Relaxed surfaces of Ge3SeTe2 (Pnma)

Miller indices refer to the conventional cell with roughly a = 11.4 Å, b = 4.0 Å, c = 13.5 Å. A slab's termination, or an adsorbate's site, needn't be the most stable one. Unless it was free, the lattice is the bulk crystal's, which may come from another functional.

A (100) slab (12 Ge, 4 Se and 8 Te atoms), relaxed in r2SCAN+rVV10 with the first 12 atoms held:
24
Lattice="4.0312 0 0 0 13.795 0 0 0 23.0571" pbc="T T F"
Se 1.008 11.436 9.732
Te 1.008 6.904 9.838
Ge 3.023 9.789 9.933
Te 1.008 2.296 10.028
Ge 3.023 5.028 10.006
Ge 3.023 0.424 10.128
Ge 1.008 13.371 12.929
Te 3.023 11.499 13.03
Ge 1.008 4.006 13.124
Ge 1.008 8.767 13.051
Te 3.023 6.891 13.219
Se 3.023 2.359 13.325
Ge 1.008 7.301 7.156
Te 3.023 9.181 7.216
Ge 1.008 11.929 7.279
Te 3.023 0.016 7.407
Ge 1.008 2.872 7.37
Se 3.023 4.522 7.529
Se 1.008 9.273 15.528
Te 1.008 13.779 15.65
Ge 3.023 10.923 15.687
Ge 3.023 1.866 15.778
Te 1.008 4.614 15.841
Ge 3.023 6.494 15.901

A (001) slab (12 Ge, 4 Se and 8 Te atoms), relaxed in r2SCAN+rVV10:
24
Lattice="4.0312 0 0 0 11.5977 0 0 0 29.1704" pbc="T T F"
Ge 1.008 0.192 7.693
Te 1.008 9.237 8.695
Se 3.023 0.869 9.188
Ge 3.023 3.416 9.323
Ge 3.023 9.53 10.568
Te 3.023 6.818 10.978
Te 1.008 3.375 11.201
Ge 1.008 0.633 11.684
Ge 1.008 6.604 12.849
Se 1.008 9.069 13.422
Te 3.023 0.738 13.542
Ge 3.023 3.442 14.108
Ge 3.023 9.24 15.062
Te 3.023 6.537 15.628
Se 1.008 3.27 15.748
Ge 1.008 0.805 16.322
Ge 1.008 6.432 17.486
Te 1.008 9.174 17.969
Te 3.023 1.019 18.192
Ge 3.023 3.731 18.602
Ge 3.023 9.215 19.847
Se 3.023 6.668 19.983
Te 1.008 3.438 20.475
Ge 1.008 5.991 21.477

A (301) slab (36 Ge, 12 Se and 24 Te atoms), relaxed in r2SCAN+rVV10 with the first 34 atoms held:
72
Lattice="4.0312 0 0 0 42.9793 0 0 0 28.139" pbc="T T F"
Te 1.008 5.59 11.383
Ge 3.023 25.408 11.753
Te 3.023 15.31 11.973
Te 3.023 36.787 11.976
Ge 3.023 2.954 12.099
Ge 1.008 13.459 12.318
Te 1.008 1.102 12.444
Te 1.008 22.605 12.44
Ge 1.008 33.984 12.663
Te 3.023 10.823 13.034
Ge 3.023 20.844 13.107
Se 3.023 32.452 13.302
Ge 3.023 41.33 13.313
Ge 1.008 8.992 13.442
Se 1.008 39.689 13.564
Ge 1.008 29.666 13.671
Te 1.008 18.219 13.866
Te 3.023 27.89 14.273
Ge 3.023 16.443 14.468
Se 3.023 6.42 14.575
Ge 3.023 37.117 14.697
Ge 1.008 4.779 14.826
Se 1.008 13.656 14.837
Ge 1.008 25.265 15.031
Te 1.008 35.286 15.105
Ge 3.023 12.124 15.476
Te 3.023 2.027 15.695
Te 3.023 23.504 15.699
Ge 3.023 32.65 15.821
Ge 1.008 0.176 16.04
Te 1.008 9.321 16.163
Te 1.008 30.798 16.166
Ge 1.008 20.701 16.386
Te 3.023 40.519 16.756
Se 3.023 33.245 7.193
Ge 1.008 31.622 7.464
Te 3.023 28.68 8.227
Te 1.008 36.179 8.566
Ge 1.008 26.84 8.659
Ge 1.008 4.33 8.958
Te 3.023 24.123 9.295
Ge 3.023 34.478 9.397
Se 3.023 2.79 9.555
Ge 1.008 22.297 9.742
Ge 1.008 42.857 10.008
Te 1.008 31.624 10.191
Te 3.023 41.054 10.591
Ge 3.023 29.825 10.705
Ge 1.008 38.057 10.66
Se 3.023 19.685 10.86
Ge 1.008 18.06 11.149
Se 1.008 26.968 11.167
Ge 3.023 7.249 12.176
Ge 1.008 38.86 15.963
Se 3.023 19.141 16.972
Ge 3.023 28.049 16.99
Se 1.008 26.424 17.279
Ge 1.008 16.284 17.434
Te 1.008 5.055 17.548
Ge 3.023 8.051 17.479
Te 3.023 14.485 17.948
Ge 3.023 3.252 18.131
Ge 3.023 23.812 18.397
Se 1.008 0.34 18.584
Ge 1.008 11.631 18.742
Te 1.008 21.985 18.844
Ge 3.023 41.778 19.181
Ge 3.023 19.269 19.48
Te 3.023 9.93 19.573
Te 1.008 17.429 19.912
Ge 3.023 14.487 20.675
Se 1.008 12.864 20.946

A (201) slab (24 Ge, 8 Se and 16 Te atoms), relaxed in r2SCAN+rVV10 with the first 24 atoms held:
48
Lattice="4.0312 0 0 0 29.9284 0 0 0 27.186" pbc="T T F"
Ge 3.023 12.9 11.002
Se 1.008 27.295 11.022
Ge 1.008 5.531 11.27
Se 3.023 20.082 11.662
Te 1.008 10.204 12.032
Ge 1.008 17.363 12.375
Te 3.023 2.908 12.476
Ge 3.023 24.884 12.466
Ge 3.023 8.539 12.913
Ge 1.008 1.114 13.048
Te 1.008 23.118 13.099
Te 3.023 15.676 13.194
Te 1.008 6.03 13.992
Ge 3.023 20.592 14.138
Te 3.023 28.516 14.087
Ge 1.008 13.166 14.273
Te 1.008 18.797 14.71
Ge 1.008 26.75 14.72
Ge 3.023 4.342 14.811
Te 3.023 11.502 15.154
Se 1.008 1.623 15.524
Ge 3.023 16.175 15.915
Ge 1.008 8.806 16.184
Se 3.023 24.339 16.164
Te 3.023 15.98 7.306
Ge 1.008 14.169 7.784
Te 1.008 19.117 8.524
Te 3.023 11.38 8.705
Ge 1.008 25.872 8.927
Ge 1.008 9.621 9.369
Ge 3.023 17.536 9.565
Te 3.023 24.182 9.797
Se 1.008 14.394 10.28
Ge 1.008 21.153 10.457
Se 3.023 7.108 10.811
Ge 3.023 28.898 11.37
Ge 1.008 22.736 15.816
Se 1.008 14.598 16.375
Ge 3.023 0.553 16.729
Se 3.023 7.311 16.906
Te 1.008 27.452 17.389
Ge 1.008 4.169 17.621
Ge 3.023 12.085 17.817
Ge 3.023 25.762 18.259
Te 1.008 10.326 18.481
Te 3.023 2.589 18.662
Ge 3.023 7.536 19.402
Te 1.008 5.725 19.879
